Relaxed structures: Fm-3m CsF(100) on R-3m RbSmS2(0001)

5 cells of CsF(100) on 6 of RbSmS2(0001), with [011] along [11-20]; the film is strained by +2.2% and −1.7% in the plane and +0.1% along its normal. The learned potential PET-MAD placed the film on the substrate, for up to three pairs of terminations. DFT then relaxed up to 6 Å on each side of the interface, with the rest of the substrate held and the rest of the film rigid, and the same atoms of each slab alone.

The interface (35 Cs, 35 F, 18 Rb, 36 S and 18 Sm atoms), relaxed in r2SCAN+rVV10:
142
Lattice="-2.0691 3.5839 0 -18.6223 -10.7516 0 0 0 56" pbc="T T F"
Rb -16.584 -7.187 6.708
Rb -10.377 -3.603 6.708
Rb -4.17 -0.019 6.708
S -14.502 -8.371 8.726
S -8.295 -4.787 8.726
S -2.087 -1.204 8.726
S -18.614 -8.356 8.764
S -12.406 -4.772 8.764
S -6.199 -1.188 8.764
Sm -14.471 -5.967 10.148
Sm -8.263 -2.383 10.148
Sm -2.056 1.201 10.148
Sm -16.579 -9.57 10.202
Sm -10.372 -5.986 10.202
Sm -4.164 -2.402 10.202
S -16.539 -7.157 11.624
S -12.434 -7.176 11.621
S -10.332 -3.573 11.624
S -6.226 -3.592 11.621
S -4.125 0.01 11.624
S -0.019 -0.008 11.621
Rb -18.622 -8.362 13.918
Rb -14.484 -8.362 13.918
Rb -12.415 -4.778 13.918
Rb -8.277 -4.778 13.918
Rb -6.207 -1.195 13.918
Rb -2.069 -1.195 13.918
S -16.553 -9.557 16.228
S -14.484 -5.973 16.228
S -10.346 -5.973 16.228
S -8.277 -2.389 16.228
S -4.138 -2.389 16.228
S -2.069 1.195 16.228
Sm -16.553 -7.168 17.734
Sm -12.415 -7.168 17.734
Sm -10.346 -3.584 17.734
Sm -6.207 -3.584 17.734
Sm -4.138 0 17.734
Sm 0 0 17.734
S -18.622 -8.362 19.24
S -14.484 -8.362 19.24
S -12.415 -4.778 19.24
S -8.277 -4.778 19.24
S -6.207 -1.195 19.24
S -2.069 -1.195 19.24
Rb -16.553 -9.557 21.55
Rb -14.484 -5.973 21.55
Rb -10.346 -5.973 21.55
Rb -8.277 -2.389 21.55
Rb -4.138 -2.389 21.55
Rb -2.069 1.195 21.55
S -16.568 -7.176 23.834
S -12.407 -7.163 23.833
S -10.347 -3.585 23.845
S -6.211 -3.586 23.821
S -4.129 0.006 23.846
S 0 0.001 23.847
Sm -14.491 -8.366 25.293
Sm -12.398 -4.769 25.318
Sm -6.222 -1.203 25.346
Sm -18.672 -8.391 25.365
Sm -8.235 -4.754 25.355
Sm -2.07 -1.195 25.367
S -16.558 -9.559 26.828
S -14.474 -5.967 26.807
S -8.271 -2.386 26.84
S -4.153 -2.397 26.802
S -10.355 -5.978 26.866
S -2.071 1.195 26.897
Rb -16.581 -7.183 28.868
Rb -4.329 -0.109 28.936
Rb -10.247 -3.527 28.979
Cs -12.429 -7.175 29.315
Cs -18.6 -10.735 29.857
F -14.724 -6.11 30.682
F -2.661 0.857 30.944
Cs -6.655 -3.837 30.982
F -17.838 -7.906 31.107
F -5.819 -0.965 31.241
F -9.367 -3.012 31.328
Cs -15.15 -8.744 31.781
Cs -3.174 -1.828 31.822
Cs -10.01 -3.386 34.111
F -7.016 -4.046 34.236
Cs -13.688 -5.509 34.333
F -14.638 -8.446 34.433
Cs -17.622 -7.78 34.443
F -10.928 -6.304 34.376
Cs -6.336 -1.264 34.375
Cs -2.452 0.978 34.359
F -18.305 -10.564 34.453
F -3.316 -1.909 34.508
Cs -18.293 -10.56 37.334
Cs -14.568 -8.41 37.334
F -17.465 -7.693 37.334
Cs -10.844 -6.26 37.334
F -13.741 -5.543 37.334
Cs -7.12 -4.11 37.334
F -10.016 -3.393 37.334
Cs -3.395 -1.959 37.334
F -6.292 -1.242 37.334
F -2.567 0.908 37.334
F -18.293 -10.56 40.312
F -14.568 -8.41 40.312
Cs -17.465 -7.693 40.312
F -10.844 -6.26 40.312
Cs -13.741 -5.543 40.312
F -7.12 -4.11 40.312
Cs -10.016 -3.393 40.312
F -3.395 -1.959 40.312
Cs -6.292 -1.242 40.312
Cs -2.567 0.908 40.312
Cs -18.293 -10.56 43.291
Cs -14.568 -8.41 43.291
F -17.465 -7.693 43.291
Cs -10.844 -6.26 43.291
F -13.741 -5.543 43.291
Cs -7.12 -4.11 43.291
F -10.016 -3.393 43.291
Cs -3.395 -1.959 43.291
F -6.292 -1.242 43.291
F -2.567 0.908 43.291
F -18.299 -10.556 46.334
F -14.575 -8.406 46.334
Cs -17.456 -7.686 46.275
F -10.85 -6.256 46.334
Cs -13.732 -5.535 46.275
F -7.126 -4.105 46.334
Cs -10.007 -3.385 46.275
F -3.402 -1.955 46.334
Cs -6.283 -1.235 46.275
Cs -2.558 0.916 46.275
F -17.471 -7.695 49.173
F -13.746 -5.545 49.173
F -10.022 -3.394 49.173
F -6.297 -1.244 49.173
F -2.573 0.906 49.173
Cs -18.294 -10.561 49.28
Cs -14.569 -8.411 49.28
Cs -10.845 -6.261 49.28
Cs -7.12 -4.11 49.28
Cs -3.396 -1.96 49.28

The strained slab of Fm-3m CsF(100) alone (35 Cs and 35 F atoms), relaxed in r2SCAN+rVV10:
70
Lattice="-2.0691 3.5839 0 -18.6223 -10.7516 0 0 0 32" pbc="T T F"
Cs -20.355 -6.988 7.017
Cs -16.634 -4.837 7.021
Cs -12.91 -2.683 7.018
Cs -9.183 -0.534 7.017
Cs -5.46 1.615 7.016
F -17.468 -7.706 7.126
F -13.746 -5.553 7.126
F -10.021 -3.4 7.127
F -6.296 -1.247 7.124
F -2.571 0.9 7.122
Cs -17.45 -7.707 10.043
F -20.354 -6.985 9.973
Cs -13.717 -5.571 10.041
F -16.627 -4.844 9.974
Cs -9.993 -3.413 10.04
F -12.897 -2.701 9.972
Cs -6.271 -1.258 10.04
F -9.177 -0.54 9.972
Cs -2.55 0.894 10.038
F -5.453 1.608 9.972
F -17.446 -7.709 13.037
Cs -20.342 -6.992 13.037
F -13.721 -5.558 13.037
Cs -16.618 -4.842 13.037
F -9.997 -3.408 13.037
Cs -12.893 -2.691 13.037
F -6.272 -1.258 13.037
Cs -9.169 -0.541 13.037
F -2.548 0.893 13.037
Cs -5.444 1.609 13.037
Cs -17.446 -7.709 16.016
F -20.342 -6.992 16.016
Cs -13.721 -5.558 16.016
F -16.618 -4.842 16.016
Cs -9.997 -3.408 16.016
F -12.893 -2.691 16.016
Cs -6.272 -1.258 16.016
F -9.169 -0.541 16.016
Cs -2.548 0.893 16.016
F -5.444 1.609 16.016
F -17.446 -7.709 18.994
Cs -20.342 -6.992 18.994
F -13.721 -5.558 18.994
Cs -16.618 -4.842 18.994
F -9.997 -3.408 18.994
Cs -12.893 -2.691 18.994
F -6.272 -1.258 18.994
Cs -9.169 -0.541 18.994
F -2.548 0.893 18.994
Cs -5.444 1.609 18.994
Cs -17.437 -7.701 21.979
F -20.349 -6.988 22.038
Cs -13.712 -5.551 21.979
F -16.624 -4.837 22.038
Cs -9.988 -3.4 21.979
F -12.9 -2.687 22.038
Cs -6.263 -1.25 21.979
F -9.175 -0.537 22.038
Cs -2.539 0.9 21.979
F -5.451 1.614 22.038
F -17.451 -7.71 24.877
F -13.726 -5.56 24.877
F -10.002 -3.41 24.877
F -6.277 -1.259 24.877
F -2.553 0.891 24.877
Cs -20.343 -6.993 24.983
Cs -16.619 -4.842 24.983
Cs -12.894 -2.692 24.983
Cs -9.17 -0.542 24.983
Cs -5.445 1.609 24.983
